Relaxed point defects in O8La3Bi5Cl4I4 (P4mm)

Each is one defect in a periodic cell, named by the atoms that it adds and removes. Nearby atoms may have rearranged, and its site needn't be the most stable one. Unless it was free, the lattice is the bulk crystal's, which may come from another functional.

Pb in place of one Bi atom (Bi19Cl16I16La12O32Pb, charge -1), loosely relaxed in r2SCAN+rVV10:
96
Lattice="11.3607 0 0 0 11.3607 0 0 0 16.2488" pbc="T T T"
O 1.388 1.498 0.038
O 4.292 1.496 0.041
O 7.117 4.238 0.015
O 9.923 4.236 0.009
O 1.44 4.256 0.002
O 4.238 7.105 0
O 7.117 7.124 0.008
O 9.922 7.122 0.013
O 1.387 9.864 0.043
O 4.29 9.864 0.036
Bi 2.84 2.831 1.094
Bi 8.519 2.832 1.097
Bi 2.84 8.531 1.095
Bi 8.52 8.528 1.097
La 0.019 0.001 1.299
La 0.003 5.682 1.322
La 5.674 5.68 1.32
La 5.664 11.359 1.299
Cl 2.841 0.002 2.587
Cl 8.521 0 2.595
Cl 5.694 2.853 2.619
Cl 11.344 2.855 2.62
Cl 2.839 5.681 2.608
Cl 8.52 5.681 2.604
Cl 5.694 8.506 2.619
Cl 11.344 8.507 2.62
Cl 0.005 0 4.464
Cl 5.675 0 4.464
Cl 0.001 5.68 4.476
Cl 5.679 5.68 4.476
Cl 2.839 2.836 4.554
Cl 8.52 2.839 4.56
Cl 2.839 8.527 4.554
Cl 8.519 8.522 4.559
La 2.84 0 5.794
La 8.52 0 5.79
La 0 2.84 5.793
La 5.68 2.84 5.792
La 2.84 5.68 5.793
La 8.52 5.68 5.793
La -0.001 8.521 5.793
La 5.68 8.521 5.792
O 1.413 1.413 7.058
O 4.266 1.413 7.063
O 7.093 1.413 7.055
O 9.947 1.413 7.06
O 1.414 4.266 7.061
O 4.266 4.266 7.056
O 7.094 4.266 7.062
O 9.946 4.267 7.057
O 1.413 7.095 7.056
O 4.266 7.095 7.061
O 7.094 7.095 7.056
O 9.946 7.094 7.061
O 1.414 9.948 7.063
O 4.266 9.948 7.059
O 7.093 9.948 7.06
O 9.946 9.948 7.055
Bi 2.84 2.841 8.245
Bi 8.52 2.839 8.244
Bi 2.84 8.519 8.246
Bi 8.52 8.522 8.244
Bi 5.682 0 8.261
Bi 11.358 0 8.26
Bi 0 5.681 8.259
Bi 5.68 5.681 8.259
I 2.833 0.003 10.131
I 8.523 0.004 10.104
I 5.679 2.841 10.119
I 11.357 2.844 10.12
I 2.843 5.677 10.105
I 8.525 5.681 10.129
I -0.001 8.519 10.117
I 5.684 8.517 10.118
I 2.838 2.899 13.134
I 2.843 8.454 13.137
I 11.297 -0.001 13.212
I 8.526 2.874 13.157
I 5.694 5.681 13.22
I 11.343 5.674 13.22
I 8.519 8.486 13.154
I 5.739 11.358 13.208
Pb 2.843 11.358 14.86
Bi 8.521 0.002 15
Bi 0.024 2.829 15.036
Bi 5.659 2.829 15.035
Bi 2.84 5.681 15.014
Bi 8.521 5.68 15.029
Bi 0.024 8.534 15.035
Bi 5.662 8.532 15.036
O 7.127 1.439 16.238
O 9.912 1.438 16.243
O 4.237 4.256 16.244
O 1.443 7.105 16.247
O 7.128 9.922 16.244
O 9.913 9.922 16.239

Pb in place of one Bi atom (Bi19Cl16I16La12O32Pb, charge +1), loosely relaxed in r2SCAN+rVV10:
96
Lattice="11.3607 0 0 0 11.3607 0 0 0 16.2488" pbc="T T T"
O 2.072 1.246 0.029
O 3.597 1.251 0.033
O 9.984 1.444 0.001
O 7.098 9.924 0
Bi 8.525 2.818 1.082
Bi 2.841 8.512 1.061
Bi 8.521 8.568 1.127
La 5.703 5.718 1.344
La 11.342 5.719 1.344
La 0.097 11.353 1.282
La 5.583 11.357 1.275
Pb 2.843 3.074 1.471
Cl 8.52 0.002 2.511
Cl 5.725 2.827 2.531
Cl 11.319 2.829 2.532
Cl 8.523 5.682 2.549
Cl 0.012 8.565 2.541
Cl 5.668 8.568 2.539
Cl 2.841 5.814 2.595
Cl 2.841 11.251 2.652
Cl 5.693 0.008 4.434
Cl 11.348 0.007 4.435
Cl 0.003 5.682 4.448
Cl 5.679 5.682 4.447
Cl 8.52 2.838 4.532
Cl 8.519 8.52 4.529
Cl 2.839 2.854 4.592
Cl 2.839 8.5 4.577
La 5.685 2.837 5.826
La 11.356 2.836 5.826
La 8.52 5.677 5.818
La 0.002 8.521 5.825
La 5.678 8.521 5.824
La 2.84 11.35 5.822
La 8.52 11.359 5.808
La 2.84 5.685 5.851
O 1.41 1.408 7.078
O 4.269 1.408 7.083
O 7.095 1.41 7.074
O 9.945 1.409 7.079
O 1.408 4.262 7.093
O 4.272 4.263 7.087
O 7.096 4.264 7.081
O 9.944 4.264 7.075
O 1.407 7.095 7.093
O 4.272 7.095 7.097
O 7.094 7.092 7.073
O 9.946 7.091 7.078
O 1.411 9.945 7.089
O 4.268 9.945 7.083
O 7.094 9.947 7.077
O 9.945 9.946 7.073
Bi 5.686 0.001 8.284
Bi 11.355 0.001 8.283
Bi 2.841 2.834 8.265
Bi 8.52 2.835 8.266
Bi 5.686 5.679 8.288
Bi 11.354 5.679 8.288
Bi 2.841 8.521 8.276
Bi 8.52 8.521 8.26
I 2.84 5.658 10.141
I 8.52 5.672 10.14
I 2.838 0.001 10.158
I 5.684 2.824 10.153
I 11.358 2.823 10.154
I 5.692 8.511 10.158
I 11.347 8.508 10.156
I 8.52 11.349 10.158
I 2.834 8.403 13.079
I 5.702 0.001 13.249
I 2.842 2.826 13.192
I 8.524 2.812 13.203
I 5.712 5.621 13.182
I 11.332 5.598 13.193
I 8.516 8.515 13.176
I 11.336 11.357 13.248
Bi 2.838 11.06 14.667
Bi 5.724 3.091 14.92
Bi 11.339 3.091 14.925
Bi 8.526 5.76 15.017
Bi 5.723 8.515 15.006
Bi 11.324 8.513 15.005
Bi 8.525 0.034 15.058
Bi 2.847 5.643 15.057
O 1.442 9.884 16.14
O 4.236 9.886 16.135
O 7.063 1.45 16.244
O 1.376 4.314 16.234
O 4.313 4.316 16.228
O 7.142 4.284 16.203
O 9.908 4.283 16.197
O 1.432 7.119 16.221
O 4.252 7.121 16.225
O 7.132 7.141 16.238
O 9.912 7.139 16.243
O 9.944 9.922 16.243
